Relaxed structures: C2/m As2Te3(001) on P-1 In4Sn3O12(001)

4 cells of As2Te3(001) on 3 of In4Sn3O12(001), with [010] along [110]; the film is strained by +0.3% and −3.1% in the plane and +0.7% along its normal. The learned potential PET-MAD placed the film on the substrate, for up to three pairs of terminations. DFT then relaxed up to 6 Å on each side of the interface, with the rest of the substrate held and the rest of the film rigid, and the same atoms of each slab alone.

The strained slab of C2/m As2Te3(001) alone (48 As and 72 Te atoms), relaxed in r2SCAN+rVV10:
120
Lattice="5.1666 6.1835 0 -13.3661 6.1835 0 0 0 43.2" pbc="T T F"
As -1.883 2.041 7.316
As -8.566 5.133 7.315
As 0.7 5.133 7.316
As -5.983 8.225 7.314
Te 0.003 0.445 8.107
Te -6.681 3.537 8.107
Te 2.586 3.537 8.108
Te -4.097 6.628 8.105
Te -1.359 4.231 8.819
Te -8.041 7.324 8.817
Te 1.225 7.323 8.819
Te -5.459 10.415 8.817
As 0.714 2.476 10.072
As -5.968 5.569 10.071
As 3.298 5.568 10.072
As -3.386 8.659 10.071
Te -4.107 3.985 11.249
Te -10.79 7.077 11.249
Te -1.524 7.077 11.249
Te -8.207 10.169 11.249
Te -1.368 1.585 11.793
Te -8.05 4.676 11.79
Te 1.216 4.677 11.792
Te -5.468 7.769 11.792
As -6.159 3.091 12.967
As -12.842 6.183 12.967
As -3.576 6.183 12.967
As -10.259 9.275 12.967
Te -1.581 4.413 14.429
Te -8.264 7.505 14.429
Te 1.002 7.505 14.429
Te -5.681 10.597 14.429
Te 1.144 2.071 14.919
Te -5.539 5.162 14.919
Te 3.727 5.162 14.919
Te -2.956 8.254 14.919
As -3.695 3.58 15.925
As -10.378 6.672 15.925
As -1.112 6.672 15.925
As -7.795 9.764 15.925
As -1.189 1.467 17.204
As -7.872 4.558 17.204
As 1.394 4.558 17.204
As -5.289 7.65 17.204
Te -6.036 2.972 18.229
Te -12.719 6.064 18.229
Te -3.452 6.064 18.229
Te -10.135 9.156 18.229
Te -0.734 3.726 18.697
Te -7.417 6.818 18.697
Te 1.85 6.818 18.697
Te -4.833 9.91 18.697
As 1.268 1.976 20.169
As -5.415 5.067 20.169
As 3.852 5.067 20.169
As -2.831 8.159 20.169
Te -3.518 3.447 21.299
Te -10.201 6.539 21.299
Te -0.935 6.539 21.299
Te -7.618 9.631 21.299
Te -0.785 1.094 21.907
Te -7.468 4.186 21.907
Te 1.798 4.186 21.907
Te -4.885 7.278 21.907
As -5.563 2.579 23.03
As -12.246 5.67 23.03
As -2.98 5.67 23.03
As -9.663 8.762 23.03
Te -0.985 3.901 24.493
Te -7.668 6.992 24.493
Te 1.598 6.992 24.493
Te -5.085 10.084 24.493
Te -4.944 4.65 24.983
Te -11.627 7.742 24.983
Te -2.36 7.742 24.983
Te -9.043 10.833 24.983
As -3.099 3.068 25.988
As -9.782 6.159 25.988
As -0.516 6.159 25.988
As -7.199 9.251 25.988
As -0.593 0.954 27.268
As -7.277 4.046 27.268
As 1.99 4.046 27.268
As -4.693 7.138 27.268
Te -2.857 5.551 28.292
Te -9.54 8.643 28.292
Te -0.273 8.643 28.292
Te -6.956 11.735 28.292
Te -0.138 3.214 28.761
Te -6.821 6.305 28.761
Te 2.446 6.305 28.761
Te -4.238 9.397 28.761
As -4.819 4.555 30.233
As -11.502 7.647 30.233
As -2.235 7.647 30.233
As -8.919 10.738 30.233
Te -2.923 2.933 31.353
Te -9.606 6.025 31.353
Te -0.34 6.025 31.353
Te -7.023 9.117 31.353
Te -0.169 0.539 32.002
Te -6.852 3.631 32.002
Te 2.415 3.631 32.002
Te -4.269 6.722 32.002
As -2.375 5.116 33.13
As -9.058 8.207 33.13
As 0.208 8.207 33.13
As -6.475 11.299 33.13
Te -0.294 3.333 34.456
Te -6.977 6.424 34.456
Te 2.289 6.424 34.456
Te -4.394 9.516 34.456
Te -4.257 4.038 35.118
Te -10.94 7.13 35.118
Te -1.674 7.13 35.118
Te -8.357 10.222 35.118
As -2.366 2.447 35.921
As -9.049 5.538 35.921
As 0.217 5.538 35.921
As -6.466 8.63 35.921

The interface (48 As, 48 In, 144 O, 36 Sn and 72 Te atoms), relaxed in r2SCAN+rVV10:
348
Lattice="5.1666 6.1835 0 -13.3661 6.1835 0 0 0 69.12" pbc="T T F"
O -9.258 6.325 7.41
O -3.081 6.325 7.41
O 3.097 6.325 7.41
Sn -1.984 1.909 8.155
O -3.868 2.599 8.184
Sn -9.173 8.092 8.155
Sn -2.995 8.092 8.155
O -11.057 8.782 8.184
O -4.879 8.782 8.184
O -7.559 3.777 8.305
O -1.381 3.777 8.305
O -8.569 9.961 8.305
In -9.957 4.721 8.586
In -3.779 4.721 8.586
In 2.399 4.721 8.586
O -11.799 5.727 8.965
O -5.621 5.727 8.965
O 0.556 5.727 8.965
In -12.066 7.658 9.749
In -5.889 7.658 9.749
In 0.289 7.658 9.749
O -0.847 1.602 9.79
O -8.036 7.786 9.79
O -1.858 7.786 9.79
Sn -6.777 4.452 10.147
Sn -0.599 4.452 10.147
Sn -7.788 10.636 10.147
O -8.795 5.099 10.315
O -2.618 5.099 10.315
O 3.56 5.099 10.315
O -4.983 3.542 10.41
O 1.194 3.542 10.41
O -5.994 9.726 10.41
O -3.283 1.539 11.267
O -10.472 7.723 11.267
O -4.294 7.723 11.267
O -12.842 6.222 11.376
O -6.665 6.222 11.376
O -0.487 6.222 11.376
Sn -8.667 6.831 11.502
Sn -2.489 6.831 11.502
Sn 3.688 6.831 11.502
O -7.442 3.483 11.9
O -1.264 3.483 11.9
O -8.452 9.666 11.9
In -3.429 3.615 11.956
In 2.749 3.615 11.956
In -4.44 9.799 11.956
O -9.839 5.556 12.75
O -3.661 5.556 12.75
O 2.516 5.556 12.75
In -11.687 6.755 13.055
In -5.51 6.755 13.055
In 0.668 6.755 13.055
O -4.77 2.712 13.32
O 1.407 2.712 13.32
O -5.781 8.895 13.32
O -0.872 1.214 13.389
O -8.061 7.397 13.389
O -1.883 7.397 13.389
Sn -6.68 3.192 13.829
Sn -0.502 3.192 13.829
Sn -7.691 9.376 13.829
O -6.454 5.202 14.208
O -0.277 5.202 14.208
O -7.465 11.385 14.208
O -2.438 3.563 14.454
O -9.626 9.746 14.454
O -3.449 9.746 14.454
In -8.811 5.768 14.643
In -2.633 5.768 14.643
In 3.545 5.768 14.643
O -10.654 7.008 14.962
O -4.476 7.008 14.962
O 1.702 7.008 14.962
O -5.862 2.927 15.715
O 0.315 2.927 15.715
O -6.873 9.111 15.715
Sn -3.774 2.673 15.769
Sn -10.963 8.856 15.769
Sn -4.785 8.856 15.769
In -11.936 5.586 16.251
In -5.759 5.586 16.251
In 0.419 5.586 16.251
O -10.047 4.69 16.428
O -3.869 4.69 16.428
O 2.308 4.69 16.428
O -7.839 6.209 16.432
O -1.661 6.209 16.432
O 4.517 6.209 16.432
O -2.318 2.848 17.329
O -11.715 7.512 17.325
O -5.538 7.512 17.325
O 0.64 7.512 17.325
O -9.507 9.031 17.329
O -3.329 9.031 17.329
In -0.429 1.951 17.506
In -7.617 8.135 17.506
In -1.44 8.135 17.506
O -6.503 4.611 18.042
O -0.325 4.611 18.042
Sn -8.591 4.865 17.988
Sn -2.413 4.865 17.988
Sn 3.765 4.865 17.988
O -7.514 10.794 18.042
O -8.9 6.713 18.795
O -2.722 6.713 18.795
O 3.455 6.713 18.795
In -3.554 1.77 19.114
In -10.743 7.953 19.114
In -4.565 7.953 19.114
O -3.75 3.975 19.303
O 2.428 3.975 19.303
O -4.761 10.158 19.303
O 0.267 2.336 19.549
O -6.922 8.519 19.549
O -0.744 8.519 19.549
Sn -5.685 4.346 19.928
Sn 0.493 4.346 19.928
Sn -6.696 10.529 19.928
O -7.595 4.826 20.437
O -1.417 4.826 20.437
O -11.493 6.324 20.368
O -5.316 6.324 20.368
O 0.862 6.324 20.368
O -8.606 11.009 20.437
In -0.678 0.782 20.702
In -7.866 6.966 20.702
In -1.689 6.966 20.702
O -2.539 1.979 21.014
O -9.727 8.162 21.014
O -3.55 8.162 21.014
In -2.762 3.92 21.784
O -4.935 4.09 21.848
O 1.243 4.09 21.848
In -9.95 10.104 21.784
In -3.773 10.104 21.784
O -5.946 10.274 21.848
Sn -10.882 6.848 22.294
Sn -4.705 6.848 22.294
Sn 1.473 6.848 22.294
O 0.477 1.328 22.396
O -9.05 6 22.442
O -2.873 6 22.442
O 3.305 6 22.442
O -6.712 7.511 22.396
O -0.534 7.511 22.396
O -3.57 2.441 23.439
O -7.41 3.953 23.393
O -1.232 3.953 23.393
O -10.759 8.625 23.439
O -4.581 8.625 23.439
O -8.421 10.136 23.393
Sn -5.578 3.104 23.541
Sn 0.6 3.104 23.541
Sn -6.589 9.287 23.541
O -11.525 5.862 23.987
O -5.347 5.862 23.987
O 0.83 5.862 23.987
In -7.521 6.032 24.051
In -1.343 6.032 24.051
In 4.834 6.032 24.051
O -0.555 1.79 24.821
O -7.743 7.973 24.821
O -1.566 7.973 24.821
In -2.416 2.986 25.133
In -9.604 9.17 25.133
In -3.427 9.17 25.133
O -8.865 5.126 25.398
O -2.688 5.126 25.398
O 3.49 5.126 25.398
O -4.967 3.628 25.467
O 1.211 3.628 25.467
O -5.978 9.812 25.467
Sn -10.767 5.623 25.882
Sn -4.627 5.612 25.91
Sn 1.583 5.634 25.876
O -10.535 7.613 26.285
O -4.331 7.581 26.343
O -0.345 6.033 26.437
O 1.787 7.63 26.371
O -12.73 6 26.5
O -6.533 5.981 26.562
In 0.444 2.009 26.673
In -6.743 8.189 26.723
In -0.547 8.249 26.741
O -1.468 3.196 27.113
O -8.628 9.388 27.092
O -2.44 9.419 27.091
Sn -1.731 5.126 27.565
O -3.749 5.063 27.726
O 2.367 5.194 27.711
O -9.936 5.333 27.723
Sn -8.965 11.28 27.711
Sn -7.874 5.085 27.875
O 1.423 2.435 28.412
O -1.875 7.053 28.387
In -9.869 7.943 28.409
In -3.708 8.1 28.434
O -0.894 0.921 28.517
In -2.786 1.825 28.535
O -5.778 8.706 28.484
O -7.935 7.085 28.555
O -4.865 2.446 28.651
O -0.534 5.011 29.235
O -7.622 11.352 29.243
O -6.462 4.978 29.39
In 1.542 4.399 29.504
O -3.623 10.033 29.534
In -5.616 10.718 29.521
In -4.471 4.623 29.63
O -9.825 9.848 29.608
Sn 0.699 1.106 29.855
Sn -0.408 7.079 29.883
O 1.533 6.568 29.998
O -10.741 6.71 29.991
O -4.505 6.811 30.001
O -2.798 3.469 30.052
Sn -6.464 7.428 30.066
O 0.555 2.941 30.809
O -6.644 9.32 30.897
O -1.435 8.502 31.034
In -8.443 10.368 31.064
In -7.613 4.397 31.194
In -1.22 3.956 31.283
O -7.398 6.456 31.486
O -0.013 0.189 31.558
O -1.132 6.085 31.578
As -2.131 7.44 32.412
As -12.309 7.178 32.916
As -5.027 4.556 33.142
Te -4.186 9.759 33.283
As -9.445 10.283 33.509
Te -0.745 2.783 33.893
Te 2.006 5.849 33.908
Te -6.891 6.259 34.181
Te -0.426 8.407 34.311
Te -3.025 5.274 34.671
Te -7.332 11.392 34.706
Te -9.947 8.111 34.852
As -7.849 4.077 35.603
As 1.391 3.831 35.918
As -1.306 0.687 35.984
As -5.028 6.83 36.156
Te -9.671 5.49 37.025
Te -3.076 2.378 37.144
Te -0.465 5.495 37.1
Te -7.019 8.544 37.094
Te 0.84 1.628 37.646
Te 3.416 4.709 37.622
Te -5.74 4.784 37.727
Te -2.992 8.058 37.783
As -0.973 3.296 38.823
As -7.656 6.388 38.823
As 1.61 6.388 38.823
As -5.073 9.479 38.823
Te -2.968 5.066 40.285
Te -9.651 8.157 40.285
Te -0.384 8.157 40.285
Te -7.067 11.249 40.285
Te -1.593 1.225 40.775
Te -8.276 4.317 40.775
Te 0.991 4.317 40.775
Te -5.692 7.408 40.775
As -3.437 2.807 41.781
As -10.12 5.899 41.781
As -0.854 5.899 41.781
As -7.537 8.991 41.781
As 0.74 1.829 43.06
As -5.943 4.92 43.06
As 3.324 4.92 43.06
As -3.36 8.012 43.06
Te -1.097 3.415 44.084
Te -7.78 6.507 44.084
Te 1.487 6.507 44.084
Te -5.196 9.598 44.084
Te -3.815 5.753 44.553
Te -10.498 8.845 44.553
Te -1.232 8.845 44.553
Te -7.915 11.936 44.553
As -1.718 1.32 46.025
As -8.401 4.412 46.025
As 0.866 4.412 46.025
As -5.817 7.503 46.025
Te -3.614 2.94 47.155
Te -10.297 6.032 47.155
Te -1.031 6.032 47.155
Te -7.714 9.123 47.155
Te 0.336 2.201 47.763
Te -6.347 5.293 47.763
Te 2.919 5.293 47.763
Te -3.764 8.384 47.763
As -1.569 3.808 48.886
As -8.252 6.9 48.886
As 1.015 6.9 48.886
As -5.669 9.992 48.886
Te -3.563 5.578 50.349
Te -10.247 8.67 50.349
Te -0.98 8.67 50.349
Te -7.663 11.762 50.349
Te -2.189 1.737 50.839
Te -8.872 4.829 50.839
Te 0.395 4.829 50.839
Te -6.288 7.921 50.839
As -4.033 3.32 51.844
As -10.716 6.411 51.844
As -1.45 6.411 51.844
As -8.133 9.503 51.844
As 0.144 2.341 53.124
As -6.539 5.433 53.124
As 2.728 5.433 53.124
As -3.955 8.525 53.124
Te -1.692 3.927 54.148
Te -8.375 7.019 54.148
Te 0.891 7.019 54.148
Te -5.792 10.111 54.148
Te 2.272 3.174 54.617
Te -4.411 6.265 54.617
Te 4.855 6.265 54.617
Te -1.828 9.357 54.617
As -2.313 1.832 56.089
As -8.997 4.924 56.089
As 0.27 4.924 56.089
As -6.413 8.016 56.089
Te -4.209 3.454 57.209
Te -10.892 6.546 57.209
Te -1.626 6.546 57.209
Te -8.309 9.637 57.209
Te -0.28 2.757 57.857
Te -6.963 5.848 57.857
Te 2.303 5.848 57.857
Te -4.38 8.94 57.857
As -2.174 4.363 58.986
As -8.857 7.455 58.986
As 0.409 7.455 58.986
As -6.274 10.547 58.986
Te 2.428 3.054 60.311
Te -4.255 6.146 60.311
Te 5.012 6.146 60.311
Te -1.671 9.238 60.311
Te -2.875 2.349 60.974
Te -9.558 5.441 60.974
Te -0.291 5.441 60.974
Te -6.975 8.533 60.974
As -4.766 3.941 61.777
As -11.449 7.032 61.777
As -2.183 7.032 61.777
As -8.866 10.124 61.777

The interface (48 As, 48 In, 144 O, 36 Sn and 72 Te atoms), relaxed in r2SCAN+rVV10:
348
Lattice="5.1666 6.1835 0 -13.3661 6.1835 0 0 0 67.2" pbc="T T F"
O -13.145 6.441 6.62
O -6.968 6.441 6.62
O -0.79 6.441 6.62
O -3.29 1.635 6.751
O -10.478 7.819 6.751
O -4.301 7.819 6.751
Sn -1.435 1.059 7.154
Sn -8.624 7.242 7.154
Sn -2.446 7.242 7.154
O -1.175 3.173 7.351
O -8.364 9.357 7.351
O -2.186 9.357 7.351
In -3.239 3.551 7.658
In 2.939 3.551 7.658
In -4.25 9.735 7.658
O -9.763 5.561 7.96
O -3.585 5.561 7.96
O 2.593 5.561 7.96
In -11.782 6.718 8.194
In -5.605 6.718 8.194
In 0.573 6.718 8.194
O -4.769 2.676 8.752
O 1.408 2.676 8.752
O -5.78 8.859 8.752
O -0.877 1.22 9.122
O -8.065 7.404 9.122
O -1.887 7.404 9.122
Sn -6.633 3.22 9.283
Sn -0.455 3.22 9.283
Sn -7.644 9.403 9.283
O -6.379 5.202 9.521
O -0.201 5.202 9.521
O -7.39 11.386 9.521
O -2.459 3.621 9.841
O -9.647 9.805 9.841
O -3.47 9.805 9.841
In -8.941 5.779 10.101
In -2.764 5.779 10.101
In 3.414 5.779 10.101
O -10.73 6.997 10.29
O -4.552 6.997 10.29
O 1.626 6.997 10.29
Sn -3.785 2.646 11.161
O -5.853 3.021 11.173
O 0.324 3.021 11.173
Sn -10.973 8.829 11.161
Sn -4.796 8.829 11.161
O -6.864 9.204 11.173
In -11.96 5.579 11.602
In -5.782 5.579 11.602
In 0.395 5.579 11.602
O -10.047 4.69 11.814
O -3.869 4.69 11.814
O 2.308 4.69 11.814
O -7.839 6.209 11.818
O -1.661 6.209 11.818
O 4.517 6.209 11.818
O -2.318 2.848 12.715
O -11.715 7.512 12.711
O -5.538 7.512 12.711
O 0.64 7.512 12.711
O -9.507 9.031 12.715
O -3.329 9.031 12.715
In -0.429 1.951 12.893
In -7.617 8.135 12.893
In -1.44 8.135 12.893
O -6.503 4.611 13.428
O -0.325 4.611 13.428
Sn -8.591 4.865 13.375
Sn -2.413 4.865 13.375
Sn 3.765 4.865 13.375
O -7.514 10.794 13.428
O -8.9 6.713 14.181
O -2.722 6.713 14.181
O 3.455 6.713 14.181
In -3.554 1.77 14.5
In -10.743 7.953 14.5
In -4.565 7.953 14.5
O -3.75 3.975 14.689
O 2.428 3.975 14.689
O -4.761 10.158 14.689
O 0.267 2.336 14.935
O -6.922 8.519 14.935
O -0.744 8.519 14.935
Sn -5.685 4.346 15.314
Sn 0.493 4.346 15.314
Sn -6.696 10.529 15.314
O -7.595 4.826 15.823
O -1.417 4.826 15.823
O -11.493 6.324 15.754
O -5.316 6.324 15.754
O 0.862 6.324 15.754
O -8.606 11.009 15.823
In -0.678 0.782 16.088
In -7.866 6.966 16.088
In -1.689 6.966 16.088
O -2.539 1.979 16.4
O -9.727 8.162 16.4
O -3.55 8.162 16.4
In -2.762 3.92 17.171
O -4.935 4.09 17.234
O 1.243 4.09 17.234
In -9.95 10.104 17.171
In -3.773 10.104 17.171
O -5.946 10.274 17.234
Sn -10.882 6.848 17.68
Sn -4.705 6.848 17.68
Sn 1.473 6.848 17.68
O 0.477 1.328 17.782
O -9.05 6 17.828
O -2.873 6 17.828
O 3.305 6 17.828
O -6.712 7.511 17.782
O -0.534 7.511 17.782
O -3.57 2.441 18.826
O -7.41 3.953 18.78
O -1.232 3.953 18.78
O -10.759 8.625 18.826
O -4.581 8.625 18.826
O -8.421 10.136 18.78
Sn -5.578 3.104 18.928
Sn 0.6 3.104 18.928
Sn -6.589 9.287 18.928
O -11.525 5.862 19.373
O -5.347 5.862 19.373
O 0.83 5.862 19.373
In -7.521 6.032 19.437
In -1.343 6.032 19.437
In 4.834 6.032 19.437
O -0.555 1.79 20.207
O -7.743 7.973 20.207
O -1.566 7.973 20.207
In -2.416 2.986 20.519
In -9.604 9.17 20.519
In -3.427 9.17 20.519
O -8.865 5.126 20.785
O -2.688 5.126 20.785
O 3.49 5.126 20.785
O -4.967 3.628 20.854
O 1.211 3.628 20.854
O -5.978 9.812 20.854
Sn -10.775 5.607 21.294
Sn -4.597 5.607 21.294
Sn 1.58 5.607 21.294
O -10.549 7.616 21.672
O -4.371 7.616 21.672
O 1.806 7.616 21.672
O -12.71 5.978 21.919
O -6.532 5.978 21.919
O -0.355 5.978 21.919
In 0.461 1.999 22.108
In -6.728 8.183 22.108
In -0.55 8.183 22.108
O -1.382 3.239 22.427
O -8.571 9.423 22.427
O -2.393 9.423 22.427
Sn -7.869 5.087 23.233
Sn -1.692 5.087 23.233
O -9.957 5.342 23.18
O -3.78 5.342 23.18
O 2.398 5.342 23.18
Sn -8.88 11.271 23.233
In -2.665 1.818 23.715
In -9.854 8.001 23.715
In -3.676 8.001 23.715
O -0.776 0.921 23.892
O -4.745 2.44 23.896
O 1.433 2.44 23.896
O -7.964 7.104 23.892
O -1.787 7.104 23.892
O -5.756 8.623 23.896
O -2.449 3.752 24.761
O -6.433 5.244 24.829
O -0.234 5.242 24.798
O -9.631 9.928 24.783
O -3.471 9.945 24.783
O -7.418 11.423 24.757
In -4.511 4.374 24.983
In 1.676 4.375 24.953
In -5.536 10.531 24.994
Sn 0.673 1.074 25.402
O -4.41 6.909 25.399
O 1.78 6.945 25.413
O -10.644 7.018 25.528
Sn -6.496 7.278 25.498
Sn -0.293 7.288 25.459
O -5.734 2.936 26.318
O 0.409 2.916 26.27
O -6.83 9.116 26.32
In -7.543 4.164 26.518
In -1.402 4.176 26.501
In -8.622 10.329 26.575
O 4.558 6.327 26.744
O -7.917 6.331 26.8
O -1.637 6.331 26.769
O -3.857 4.73 27.044
O 2.333 4.77 27.005
O -10.182 4.763 27.077
Sn -3.64 6.715 27.301
Sn 2.602 6.755 27.295
Sn -9.887 6.723 27.427
O -2.254 2.577 27.539
O -3.27 8.716 27.481
O -5.566 7.165 27.696
O -9.577 8.757 27.668
O 0.7 7.173 27.776
In 1.479 3.189 28.111
O -11.754 7.211 28.059
In -4.649 3.184 28.319
In -5.705 9.347 28.318
O -0.497 4.317 28.594
O -6.724 4.366 28.619
O -7.856 10.501 28.672
In -0.82 6.339 28.951
In -7.062 6.356 28.967
In -13.177 6.292 29.242
O -2.916 6.753 29.235
O 3.328 6.863 29.235
O -9.137 6.803 29.361
Sn -1.672 2.762 29.532
Sn -2.653 8.864 29.462
O -6.919 8.275 29.726
O -0.736 8.284 29.697
Sn -8.844 8.887 29.651
O 2.531 3.534 29.9
O -4.358 9.689 29.873
O -3.357 3.575 29.968
O 0.238 2.195 30.056
As 1.65 2.672 31.294
As -4.751 5.351 31.854
As -8.489 11.977 31.952
As -2.392 8.647 32.225
Te 0.016 4.382 32.435
Te -8.98 9.479 32.525
Te 2.755 7.236 32.615
Te -6.638 6.922 32.735
Te -4.26 10.266 32.982
Te -5.289 3.2 33.409
Te -2.776 6.299 33.465
Te -11.83 6.466 33.652
As 1.931 5.093 34.535
As -0.592 1.948 34.689
As -7.383 5.032 34.734
As -4.824 8.107 34.803
Te 0.126 6.58 35.789
Te -2.536 3.536 35.901
Te -9.185 6.652 35.897
Te -6.696 9.674 35.938
Te 4.026 6.038 36.346
Te 1.467 2.929 36.385
Te -5.28 5.88 36.501
Te -2.709 8.948 36.468
As -0.468 4.416 37.608
As -7.151 7.508 37.608
As 2.116 7.508 37.608
As -4.568 10.599 37.608
Te -5.046 3.094 39.07
Te -11.729 6.186 39.07
Te -2.462 6.186 39.07
Te -9.145 9.277 39.07
Te -1.088 2.345 39.56
Te -7.771 5.436 39.56
Te 1.496 5.436 39.56
Te -5.187 8.528 39.56
As -2.932 3.927 40.566
As -9.615 7.019 40.566
As -0.348 7.019 40.566
As -7.032 10.11 40.566
As 1.246 2.949 41.846
As -5.438 6.04 41.846
As 3.829 6.04 41.846
As -2.854 9.132 41.846
Te -0.591 4.535 42.87
Te -7.274 7.627 42.87
Te 1.992 7.627 42.87
Te -4.691 10.718 42.87
Te -5.893 3.781 43.338
Te -12.576 6.873 43.338
Te -3.31 6.873 43.338
Te -9.993 9.964 43.338
As -1.212 2.44 44.81
As -7.895 5.531 44.81
As 1.371 5.531 44.81
As -5.312 8.623 44.81
Te -3.109 4.06 45.94
Te -9.792 7.151 45.94
Te -0.525 7.151 45.94
Te -7.208 10.243 45.94
Te 0.841 3.321 46.548
Te -5.842 6.413 46.548
Te 3.425 6.413 46.548
Te -3.259 9.504 46.548
As -3.647 1.837 47.671
As -10.33 4.928 47.671
As -1.064 4.928 47.671
As -7.747 8.02 47.671
Te -5.642 3.606 49.134
Te -12.325 6.698 49.134
Te -3.058 6.698 49.134
Te -9.741 9.79 49.134
Te -1.683 2.857 49.624
Te -8.366 5.949 49.624
Te 0.9 5.949 49.624
Te -5.783 9.041 49.624
As -3.528 4.439 50.629
As -10.211 7.531 50.629
As -0.944 7.531 50.629
As -7.627 10.623 50.629
As 0.65 3.461 51.909
As -6.033 6.553 51.909
As 3.233 6.553 51.909
As -3.45 9.645 51.909
Te -3.77 1.956 52.933
Te -10.454 5.047 52.933
Te -1.187 5.047 52.933
Te -7.87 8.139 52.933
Te 0.194 1.202 53.402
Te -6.489 4.293 53.402
Te 2.777 4.293 53.402
Te -3.906 7.385 53.402
As -1.808 2.952 54.874
As -8.491 6.044 54.874
As 0.775 6.044 54.874
As -5.908 9.136 54.874
Te -3.704 4.574 55.994
Te -10.387 7.665 55.994
Te -1.121 7.665 55.994
Te -7.804 10.757 55.994
Te 0.225 3.877 56.642
Te -6.458 6.968 56.642
Te 2.808 6.968 56.642
Te -3.875 10.06 56.642
As -4.252 2.391 57.772
As -10.935 5.483 57.772
As -1.669 5.483 57.772
As -8.352 8.575 57.772
Te 0.35 1.083 59.097
Te -6.333 4.174 59.097
Te 2.933 4.174 59.097
Te -3.75 7.266 59.097
Te -2.37 3.469 59.76
Te -9.053 6.561 59.76
Te 0.214 6.561 59.76
Te -6.469 9.652 59.76
As -4.261 5.06 60.562
As -10.944 8.152 60.562
As -1.677 8.152 60.562
As -8.36 11.244 60.562
